Relaxed structures: Ba4GeBr4

The amount of S in Ba4GeBr4 was varied, by putting it in place of one Br atom (site 2 of 2) in cells of 36, 18 and 9 atoms. In each cell the atoms and the lattice relaxed.

Ba4GeBr4 (P-43m), relaxed in PBEsol (Quantum ESPRESSO):
{"group": "P-43m", "cell": {"a": 7.43}, "sites": [["Ba", "4e", 0.2541, 0.2541, 0.7459], ["Br", "1a", 0, 0, 0], ["Br", "3d", 0, 0, 0.5], ["Ge", "1b", 0.5, 0.5, 0.5]]}

S substituting for Br (site 2 of 2) in Ba4GeBr4 (P-43m), 6.25% S, spin-polarized, relaxed in PBEsol (Quantum ESPRESSO):
{"group": "I-42m", "cell": {"a": 14.763, "c": 14.996}, "sites": [["Ba", "8i", 0.1171, 0.1171, 0.887], ["Ba", "8i", 0.127, 0.127, 0.3769], ["Ba", "16j", 0.1251, 0.3709, 0.6243], ["Br", "2b", 0, 0, 0.5], ["Br", "4c", 0, 0.5, 0], ["Br", "4d", 0, 0.5, 0.25], ["Br", "4e", 0, 0, 0.2552], ["Br", "16j", 0.0011, 0.2487, 0.2469], ["Ge", "8i", 0.25, 0.25, 0.0006], ["S", "2a", 0, 0, 0]]}

S substituting for Br (site 2 of 2) in Ba4GeBr4 (P-43m), 12.5% S, spin-polarized, relaxed in PBEsol (Quantum ESPRESSO):
{"group": "I-4m2", "cell": {"a": 10.414, "c": 15.03}, "sites": [["Ba", "8i", 0, 0.2369, 0.3896], ["Ba", "8i", 0, 0.2509, 0.8708], ["Br", "2a", 0, 0, 0], ["Br", "4e", 0, 0, 0.25], ["Br", "8h", 0.2426, 0.2574, 0.25], ["Ge", "4f", 0, 0.5, 0.509], ["S", "2b", 0, 0, 0.5]]}

S substituting for Br (site 2 of 2) in Ba4GeBr4 (P-43m), 25% S, spin-polarized, relaxed in PBEsol (Quantum ESPRESSO):
9
Lattice="7.3175 0 0 0 7.5908 0 0 0 7.3175" pbc="T T T"
Br 0 0 0
Br 3.659 0 0
S 0 3.795 0
Ba 5.614 2.057 1.704
Ba 1.704 5.534 1.704
Br 0 0 3.659
Ge 3.659 3.795 3.659
Ba 1.704 2.057 5.614
Ba 5.614 5.534 5.614
